Relaxed structures: amorphous Sb15Te56S20Se9

A learned potential made each cell by melting and quenching, and DFT then relaxed it at 0 K.

A cell of the glass, with its volume free (S20Sb14Se9Te55), relaxed in r2SCAN+rVV10:
98
Lattice="14.8438 0 0 0 14.8438 0 0 0 14.8438" pbc="T T T"
Te 13.875 3.413 0.045
Te 8.188 7.748 0.02
S 11.911 14.438 0.574
Sb 12.93 12.087 0.653
Sb 2.946 13.988 0.912
Se 5.598 14.344 0.89
S 14.253 9.426 0.961
Te 6.074 6.599 1.36
S 2.659 1.435 1.658
S 0.129 12.886 1.749
Te 10.327 6.829 1.759
Se 5.97 10.614 1.837
Te 13.069 1.119 2.082
Sb 5.144 1.767 2.13
Sb 1.301 10.707 2.08
Te 9.463 11.183 2.23
Te 8.294 1.059 2.583
Sb 1.695 7.415 2.63
Te 8.932 3.79 2.847
S 11.831 11.614 2.877
S 3.055 5.375 3.032
Sb 13.198 8.926 3.299
Se 3.055 12.869 3.351
S 14.394 6.668 3.455
Te 5.062 8.835 3.584
Sb 5.643 12.476 3.618
Te 0.095 3.342 3.712
Te 12.205 3.616 4.131
Te 9.257 9.295 4.232
S 0.236 10.222 4.266
S 4.53 1.042 4.43
Te 6.921 4.887 4.506
Te 12.978 14.582 4.74
Te 0.733 0.718 4.795
Te 9.691 13.452 4.911
Te 2.684 4.923 5.369
Se 5.209 10.619 5.463
Te 6.396 1.767 5.801
Te 11.662 5.756 5.816
Te 4.555 6.886 6.292
Te 9.128 11.034 6.435
Te 1.588 12.459 6.361
Te 12.692 9.067 6.501
S 7.997 5.29 6.599
Te 12.414 11.726 7.116
S 6.79 14.561 7.118
Te 1.427 1.853 7.339
Te 9.224 14.821 7.264
Te 9.861 8.277 7.403
Sb 13.209 2.481 7.649
Se 0.999 8.181 7.786
Te 3.45 13.801 7.84
S 12.256 0.218 8.039
Te 5.016 3.097 7.997
Te 7.033 8.596 8.084
Te 7.759 3.579 8.332
Te 11.125 4.607 8.286
Te 14.211 6.264 8.625
Te 14.737 12.198 8.584
Te 3.23 7.429 8.672
Te 4.347 11.313 8.966
Te 6.82 12.047 9.901
S 13.659 2.554 10.125
Te 1.747 3.211 10.243
Te 6.913 6.971 10.306
Te 12.973 9.564 10.305
S 10.222 2.027 10.379
Sb 12.19 0.538 10.507
S 4.627 0.436 10.595
Se 4.165 4.164 10.575
Sb 2.158 0.28 10.671
Se 9.9 12.839 10.842
Sb 8.41 0.413 11.063
Te 0.323 6.105 11.148
Te 10.329 8.909 11.075
Te 1.977 11.878 11.469
S 7.303 2.782 11.835
Se 14.365 8.496 12.061
Te 11.132 5.962 12.194
Sb 4.95 2.277 12.277
Te 6.418 8.868 12.273
Te 14.293 12.619 12.378
Te 6.16 13.221 12.357
S 2.191 0.7 13.142
Te 11.827 3.073 13.104
Te 3.784 8.275 13.209
S 10.498 9.814 13.285
S 9.325 0.31 13.387
Sb 9.879 12.263 13.356
Te 14.67 0.436 13.517
Te 5.132 5.318 13.796
Te 3.224 10.915 13.785
S 7.481 11.747 13.753
Te 2.564 4.459 14.406
Te 12.164 7 14.422
Sb 7.954 2.004 14.502
Te 1.225 6.84 14.693
Se 9.918 3.676 14.808

A cell of the glass, with its volume free (S20Sb16Se9Te57), relaxed in r2SCAN+rVV10:
102
Lattice="14.8724 0 0 0 14.8724 0 0 0 14.8724" pbc="T T T"
Te 12.766 4.221 0.011
Te 0.913 4.897 0.241
Te 1.533 12.876 0.293
Te 12.434 7.132 0.492
Te 13.412 10.087 0.603
Te 9.087 9.577 0.699
S 3.365 5.214 0.923
Se 5.404 11.725 0.89
Te 1.622 2.2 1.16
Sb 3.329 7.725 1.172
Te 11.966 0.441 1.415
Te 6.72 3.904 1.41
Te 9.509 3.749 1.617
Te 4.962 0.059 1.707
S 9.616 6.155 1.655
Te 3.088 10.998 1.808
Se 5.82 7.636 2.023
Te 10.826 11.345 2.051
Te 13.015 2.775 2.476
Te 0.119 9.764 2.915
S 8.358 0.945 3.007
Te 1.63 14.685 3.004
S 14.522 5.597 3.239
S 4.933 1.477 3.648
Te 7.153 11.084 3.647
Sb 4.108 4.761 3.749
Sb 13.162 7.659 3.665
Sb 10.394 14.497 3.764
S 2.069 3.411 3.96
Sb 9.504 7.122 4.08
Te 5.122 9.061 4.138
Se 11.254 10.378 4.334
Se 2.987 7.046 4.373
Te 13.119 12.927 4.372
S 11.26 5.427 4.556
Sb 6.722 0.099 4.664
Te 14.487 0.461 4.743
S 7.506 5.811 4.767
Te 3.048 12.64 4.892
Sb 9.148 2.96 5.03
S 11.114 1.41 5.295
Sb 0.866 5.318 5.344
Te 2.378 10.115 5.783
Te 8.529 10.599 6.033
Te 13.996 7.735 6.327
S 7.56 1.589 6.434
Te 13.73 3.409 6.559
Te 4.571 4.426 6.658
Te 9.297 13.224 6.841
S 9.804 7.6 6.877
Sb 14.057 11.687 6.858
Sb 11.73 5.814 6.984
Sb 7.978 5.933 7.206
Te 4.68 1.758 7.296
S 9.633 3.978 7.36
S 12.034 10.521 7.522
Te 2.21 13.578 7.463
Te 5.953 10.809 7.614
Se 2.1 1.235 7.689
S 6.271 8.251 8.015
S 13.285 13.688 8.098
Te 2.28 7.655 8.371
Te 6.656 13.61 8.415
Sb 11.229 12.577 8.944
Te 10.642 0.73 8.975
Te 14.497 4.229 9.113
Te 2.358 4.984 9.358
Se 9.275 10.044 9.611
Te 12.657 8.404 9.813
Te 0.493 9.139 9.893
Te 4.041 10.826 10.018
S 8.818 6.56 10.222
Te 4.399 13.575 10.232
Sb 6.588 4.319 10.326
Sb 7.24 8.542 10.304
Te 13.647 0.906 10.405
Te 11.377 4.189 10.483
Se 4.664 2.518 10.812
Te 8.663 1.014 10.854
S 5.191 6.267 10.914
Te 1.366 0.885 11.583
Te 12.859 6.378 11.726
Se 14.186 11.609 11.808
Te 9.116 11.495 11.869
Se 12.637 2.666 12.136
Te 1.484 4.972 12.181
Te 12.684 13.655 12.194
S 7.55 4.13 12.588
Sb 9.161 6.073 12.65
Te 6.212 13.597 12.571
Te 1.802 11.512 12.669
Te 3.749 3.328 13.064
Te 9.989 0.675 13.292
Te 10.654 9.603 13.294
Te 5.206 11.055 13.258
Sb 5.482 6.19 13.438
S 7.515 7.721 13.428
S 3.893 8.134 13.635
Te 14.739 7.906 13.911
Te 0.085 0.796 14.077
Te 8.799 13.269 14.409
Te 6.213 1.769 14.651

A cell of the glass, with its volume free (S20Sb14Se9Te55), relaxed in r2SCAN+rVV10:
98
Lattice="14.8495 0 0 0 14.8495 0 0 0 14.8495" pbc="T T T"
Te 8.295 1.613 0.224
S 13.982 12.89 0.237
Te 8.423 9.989 0.326
Sb 0.178 0.29 0.37
Te 9.515 4.102 0.812
Te 5.499 13.648 0.791
Te 5.758 2.255 1.043
Te 11.131 7.121 1.273
Te 14.036 9.155 1.255
Se 12.989 1.456 1.436
Sb 1.075 11.972 1.44
Sb 3.111 6.986 1.578
Te 9.461 12.762 1.606
Te 4.855 11.075 1.691
Te 11.095 10.066 1.841
Te 2.407 2.884 2.087
Te 1.007 5.219 2.272
S 1.526 14.27 2.293
Se 6.007 5.686 2.578
Sb 6.858 8.18 3.023
Te 5.387 0.428 3.12
Te 10.369 0.02 3.282
Se 2.429 8.791 3.38
Te 12.742 6.632 3.534
S 14.771 11.166 3.495
S 9.096 7.214 3.593
Te 12.829 12.692 3.831
Te 12.108 4.006 4.109
Sb 14.276 0.355 4.299
S 8.181 10.66 4.427
Te 7.57 4.747 4.484
Sb 10.072 9.123 4.998
Te 8.127 14.797 5.027
S 5.74 8.07 5.187
S 0.76 2.766 5.3
Te 5.771 2.842 5.421
Te 1.738 7.437 5.426
Te 4.789 12.385 5.353
Se 3.922 4.62 5.813
S 0.925 14.104 5.911
S 12.498 0.916 6.017
Te 10.209 4.192 6.311
Te 13.841 9.717 6.296
Sb 6.853 9.89 6.413
Te 2.465 11.306 6.431
Te 11.759 11.723 6.759
Sb 2.04 1.261 6.854
Sb 13.688 2.868 6.928
Te 11.951 6.346 7.136
S 8.827 8.517 7.071
Te 9.752 14.346 7.342
Te 3.304 8.812 7.427
Te 5.715 14.165 7.419
Te 4.898 5.53 8.01
S 1.103 6.016 8.194
S 13.187 8.52 8.284
Te 7.948 12.553 8.466
S 0.392 1.812 8.603
Se 8.614 5.01 8.629
Te 6.781 2.022 9.024
Te 10.404 10.546 9.006
Te 2.723 13.423 9.028
Te 10.961 2.294 9.407
Te 10.384 6.535 9.437
Sb 0.65 8.098 9.424
Se 0.206 12.978 9.358
Te 4.353 3.293 9.552
Sb 14.446 4.712 9.744
Te 4.427 10.508 10.044
Te 11.654 0.085 10.906
Te 6.657 9.084 10.928
S 11.646 11.471 10.941
S 14.01 6.797 11.012
S 1.481 4.026 11.183
Te 2.939 0.245 11.315
Te 5.757 6.399 11.261
S 2.733 7.392 11.3
Te 11.582 4.22 11.375
Te 7.344 1.72 11.781
Te 8.219 5.212 11.781
Sb 14.77 12.493 11.886
S 0.53 10.095 11.999
Te 13.894 1.21 12.106
Te 6.484 13.998 12.19
Se 8.756 12.757 12.265
Sb 2.917 9.595 12.483
Te 11.994 9.582 12.454
Sb 1.407 5.869 12.86
Se 2.293 13.175 12.868
Te 9.57 8.494 13.086
S 3.547 4.841 13.777
Te 12.381 2.757 13.876
Te 10.336 13.79 13.947
Te 5.726 10.048 14.089
Te 2.275 2.796 14.162
Te 7.491 5.589 14.552
S 13.051 7.426 14.604
Se 1.665 8.491 14.84

A cell of the glass, with its volume free (S20Sb16Se9Te57), relaxed in r2SCAN+rVV10:
102
Lattice="14.901 0 0 0 14.901 0 0 0 14.901" pbc="T T T"
Te 11.567 0.037 0.214
S 14 10.932 0.459
Te 5.351 12.203 0.631
Te 11.778 2.949 0.732
S 11.134 8.522 0.804
Sb 2.324 4.949 1.003
Te 3.068 0.614 1.167
Te 2.661 11.526 1.27
S 13.617 14.413 1.252
Sb 13.538 8.32 1.387
Te 6.194 5.25 1.554
S 0.593 3.363 1.766
Se 8.034 9.798 1.849
Se 5.494 14.516 1.827
S 10.994 11.927 2.292
Te 8.713 5.592 2.561
Te 12.304 5.81 2.615
Te 4.306 8.117 2.607
Te 9.823 1.115 2.708
Sb 13.407 12.016 2.73
S 6.003 3.131 2.788
Te 1.754 13.788 2.877
Sb 10.461 9.603 2.953
Te 1.675 6.647 3.241
Te 8.099 13.578 3.204
Te 3.827 3.098 3.748
Se 13.462 9.437 3.727
Sb 12.749 0.933 3.824
Te 2.785 10.268 3.785
Te 6.835 10.936 3.811
Te 14.408 4.893 4.224
Te 0.663 1.14 4.92
Te 8.035 6.859 5.003
Se 12.417 13.652 5.149
S 6.454 1.335 5.428
Sb 9.594 2.348 5.392
S 12.025 2.659 5.496
S 4.375 13.617 5.469
Te 4.255 5.224 5.607
S 0.806 12.098 5.688
Te 11.25 6.714 5.843
Te 8.89 10.816 5.854
Sb 7.492 14.143 6.055
Te 6.818 4.782 6.507
Te 13.972 6.417 6.541
S 9.66 0.286 6.695
Sb 4.306 0.807 6.728
Te 2.297 8.273 6.709
Te 5.021 9.25 6.692
Sb 14.667 14.066 6.81
Te 11.941 10.519 6.919
Sb 2.956 12.185 6.992
Te 1.16 3.359 7.087
Te 7.821 8.68 7.656
Te 11.069 8.13 8.244
Te 13.659 2.252 8.291
Se 2.172 14.217 8.386
Te 9.601 3.173 8.527
Te 1.691 9.803 8.944
Se 12.93 11.749 8.919
Te 6.015 0.022 8.981
S 1.161 5.102 8.96
S 5.671 11.42 9.207
Sb 3.553 5.424 9.33
Te 6.433 2.704 9.376
Se 7.008 6.542 9.354
Sb 4.442 9.361 9.847
Se 3.876 2.91 9.923
Te 9.036 12.943 9.947
Te 9.724 5.577 9.959
Te 11.409 1.557 10.323
Te 0.468 1.762 10.455
Te 11.076 11.17 10.759
Te 12.376 4.954 10.882
Te 14.439 8.106 11.107
Te 7.662 8.441 11.057
S 3.199 6.331 11.61
Te 6.264 11.804 11.558
Te 3.626 14.632 11.567
Te 0.516 11.903 11.709
Te 13.563 0.292 11.88
Te 9.426 14.734 11.962
S 4.211 10.566 12.096
Sb 1.016 5.353 12.23
S 6.12 4.238 12.584
Te 12.154 7.152 12.556
Sb 8.418 3.434 12.677
S 5.571 0.286 12.84
Te 1.189 9.421 12.866
Se 2.234 3.131 13.227
Te 12.538 11.559 13.415
Te 1.821 13.626 13.541
Te 7.428 7.435 13.676
Te 9.735 10.813 13.683
S 13.298 3.524 13.825
Sb 5.46 2.425 14.148
Te 9.538 5.686 14.094
Te 8.393 13.157 14.222
S 0.992 6.457 14.447
Sb 0.263 2.05 14.565
S 7.841 2.007 14.647
Te 4.368 9.008 14.884

A cell of the glass, with its volume free (S20Sb14Se9Te55), relaxed in r2SCAN+rVV10:
98
Lattice="14.7381 0 0 0 14.7381 0 0 0 14.7381" pbc="T T T"
Te 6.406 4.22 0.092
Te 14.385 9.937 0.061
S 10.815 4.984 0.172
Te 7.147 1.644 0.739
Se 0.407 14.482 0.753
S 3.72 9.93 0.92
Se 3.927 1.234 1.107
Sb 11.677 6.92 1.343
S 6.639 13.015 1.272
Sb 4.176 13.351 1.429
Te 8.255 9.667 1.712
Te 3.434 6.146 1.845
Te 7.984 6.879 2.072
Te 1.446 10.265 2.219
Te 13.223 13.674 2.27
S 12.39 2.568 2.445
Te 1.825 0.976 2.598
Sb 9.911 1.69 2.931
Te 11.377 9.804 2.951
Te 0.588 4.535 3.235
Te 1.294 7.367 3.297
Te 10.378 12.35 3.452
S 9.362 3.994 3.607
Te 12.586 4.553 3.735
Te 5.899 6.604 3.803
Se 6.742 10.127 3.777
Sb 6.771 12.789 3.761
S 4.342 13.315 3.888
S 7.469 1.011 3.997
Te 13.843 9.89 4.304
Te 3.895 1.927 4.839
Se 9.763 7.369 4.847
Te 3.449 9.371 4.767
Te 14.123 13.166 4.882
Sb 7.359 3.543 5.036
S 10.848 0.797 5.085
Te 14.607 1.129 5.668
Te 3.444 4.597 5.715
Sb 8.685 0.422 6.152
Te 7.648 6.27 6.205
Te 10.427 11.924 6.199
Te 2.596 11.325 6.424
Sb 8.162 10.2 6.672
Te 2.415 0.665 6.78
Te 1.213 7.021 6.858
Te 11.203 7.966 6.884
Se 6.31 12.028 6.864
S 8.433 2.678 7.066
Te 11.196 5.226 7.397
Te 0.633 4.377 7.677
Te 5.301 4.75 7.743
Te 14.319 8.699 8.246
Te 14.176 12.972 8.345
Te 5.342 0.222 8.368
Sb 12.893 0.836 8.542
S 6.044 8.561 8.59
S 3.046 10.519 8.626
Te 9.647 14.008 8.825
Te 12.109 11.333 9.049
S 8.943 10.514 9.088
Sb 5.514 10.858 9.167
Te 13.132 4.892 9.271
Sb 8.731 8.119 9.53
Se 0.441 1.57 9.639
Se 4.345 2.261 9.59
Te 7.934 0.997 9.95
Te 9.885 3.113 10.446
Te 3.12 13.351 10.445
Te 7.672 4.824 10.506
S 2.506 6.971 10.479
S 11.101 8.153 10.617
Te 1.864 4.653 10.823
S 11.983 0.615 10.862
Te 0.6 8.465 10.909
Sb 5.617 7.625 11.4
S 11.2 6.385 11.628
Te 12.875 10.52 11.712
Te 3.284 1.068 11.771
S 7.865 8.563 11.828
S 4.388 9.826 11.773
Sb 14.097 1.224 11.987
Te 9.519 12.188 12.134
Te 5.869 3.412 12.174
Te 6.962 13.179 12.152
Se 14.082 12.754 12.319
S 13.366 3.553 12.544
Te 1.821 12.212 12.616
Te 9.123 1.903 13.393
Sb 9.346 6.361 13.36
Te 2.464 4.335 13.533
Te 5.604 11.091 13.474
S 5.506 7.277 13.915
Sb 3.193 7.94 14.314
Te 11.412 0.738 14.383
Se 10.301 8.566 14.409
Te 14.598 3.805 14.591
Te 10.627 12.805 14.576
Te 14.189 7.145 14.714

A cell of the glass, with its volume free (S20Sb16Se9Te57), relaxed in r2SCAN+rVV10:
102
Lattice="14.9985 0 0 0 14.9985 0 0 0 14.9985" pbc="T T T"
S 0.154 1.611 0.149
Sb 2.701 2.122 0.177
Te 0.904 11.801 0.211
Te 7.907 7.458 0.447
Te 5.741 3.183 0.589
Te 2.921 13.691 0.628
Te 12.988 9.747 0.842
S 8.282 10.799 0.949
S 4.332 10.329 1.232
Sb 8.688 13.173 1.516
Te 5.46 6.751 1.624
S 6.295 13.704 1.677
S 12.153 1.737 1.825
Te 1.615 7.651 1.962
S 11.611 11.322 2.123
Sb 11.693 4.721 2.312
S 9.032 6.291 2.328
Sb 11.99 13.794 2.255
Se 14.463 4.572 2.35
Te 8.885 1.544 2.475
Sb 14.894 1.875 2.531
S 14.48 13.765 2.477
Se 2.633 2.184 2.759
Te 6.256 0.841 2.992
Sb 10.373 8.275 2.978
Te 0.624 10.036 2.997
S 12.434 6.994 3.081
Te 5.196 8.974 3.355
Te 3.186 13.966 3.861
Te 6.725 3.858 4.09
Te 8.671 12.207 4.37
Te 3.509 11.362 4.916
Sb 14.526 13.241 4.958
S 12.187 13.554 5.234
Te 4.459 5.078 5.298
Te 12.504 2.733 5.358
Te 14.758 8.602 5.396
Se 8.558 14.438 5.502
Te 6.168 7.262 5.649
Te 8.858 4.788 5.664
Te 9.637 8.458 5.725
Sb 14.093 5.321 5.819
Te 11.216 10.921 5.782
S 1.275 4.38 5.912
Te 0.199 0.874 6.059
Te 2.862 0.003 6.48
Te 2.465 8.304 6.62
Te 5.822 11.565 6.554
Te 6.149 14.239 6.83
Te 10.282 2.782 6.935
Te 13.418 10.278 7.505
Se 7.046 2.227 7.825
Sb 4.398 2.645 7.991
Te 5.087 8.471 8.048
S 14.001 5.722 8.243
Te 9.828 14.166 8.287
Te 13.437 0.063 8.492
Te 9.11 11.313 8.493
Sb 1.43 5.3 8.569
Te 10.578 6.887 8.828
S 1.549 2.822 8.993
Te 1.193 9.08 9.066
Te 0.988 13.712 9.335
Se 6.18 5.714 9.408
Te 8.44 8.458 9.529
S 4.329 0.813 9.716
S 4.532 4.36 9.826
Sb 6.809 0.529 9.854
Te 3.694 12.501 9.882
Sb 13.289 2.634 9.987
Te 12.109 11.13 10.053
Te 7.008 11.763 10.338
Te 8.241 4.202 10.351
Te 3.509 9.717 10.403
Te 11.531 14.106 10.592
Se 11.067 1.818 11.056
S 0.993 5.472 11.155
Te 11.32 5.704 11.259
S 7.152 2.44 11.513
Sb 1.797 3.221 11.47
Te 14.406 10.791 11.712
S 14.644 2.013 11.933
Te 0.001 13.488 11.901
Te 12.952 7.719 12.246
Se 8.347 11.63 12.516
Te 8.186 5.666 12.906
Te 3.838 13.042 12.85
Te 5.757 0.024 12.999
Se 6.091 8.962 13.34
Te 5.511 5.061 13.442
Te 8.503 14.166 13.45
S 1.997 10.446 13.583
Te 11.064 9.075 13.821
Te 11.942 13.895 14.334
Te 11.646 1.756 14.491
Te 14.965 7.461 14.629
Sb 6.245 11.226 14.592
Sb 14.494 4.583 14.683
Sb 3.784 8.45 14.719
Te 8.526 2.177 14.75
Se 2.252 4.677 14.789
S 11.733 4.874 14.889
